Relaxed crystal structures

BiF3 (Pnma), relaxed in r2SCAN:
{"group": "Pnma", "cell": {"a": 7.276, "b": 4.09, "c": 7.131}, "sites": [["Bi", "4c", 0.724, 0.25, 0.1048], ["F", "4c", 0.7081, 0.25, 0.7605], ["F", "4c", 0.059, 0.25, 0.1306], ["F", "4c", 0.4058, 0.25, 0.0316]]}

BiF3 (Cmcm), relaxed in r2SCAN:
{"group": "Cmcm", "cell": {"a": 4.264, "b": 7.098, "c": 7.291}, "sites": [["Bi", "4c", 0, 0.102, 0.25], ["F", "4c", 0, 0.4905, 0.25], ["F", "8f", 0, 0.1585, 0.5769]]}

BiF3 (Ama2), relaxed in r2SCAN:
{"group": "Ama2", "cell": {"a": 14.444, "b": 4.265, "c": 7.284}, "sites": [["Bi", "4a", 0, 0, 0.391], ["Bi", "4b", 0.25, 0.1155, 0.684], ["F", "4a", 0, 0, -0.0061], ["F", "4b", 0.25, 0.0162, -0.0102], ["F", "8c", 0.1626, -0.0172, 0.3155], ["F", "8c", 0.0875, 0.007, 0.6421]]}

BiF3 (Ama2), relaxed in PBEsol:
{"group": "Ama2", "cell": {"a": 14.372, "b": 4.248, "c": 7.197}, "sites": [["Bi", "4a", 0, 0, 0.38], ["Bi", "4b", 0.25, 0.1107, 0.6729], ["F", "4a", 0, 0, -0.0087], ["F", "4b", 0.25, 0.0228, -0.0164], ["F", "8c", 0.1627, -0.0117, 0.3113], ["F", "8c", 0.0874, 0.0081, 0.6403]]}

BiF3 (I-4), relaxed in r2SCAN:
{"group": "I-4", "cell": {"a": 9.748, "c": 4.607}, "sites": [["Bi", "8g", 0.2716, 0.0585, 0.485], ["F", "8g", 0.078, 0.1231, 0.2777], ["F", "8g", 0.3632, 0.0348, 0.9795], ["F", "8g", 0.1687, 0.2243, 0.7513]]}
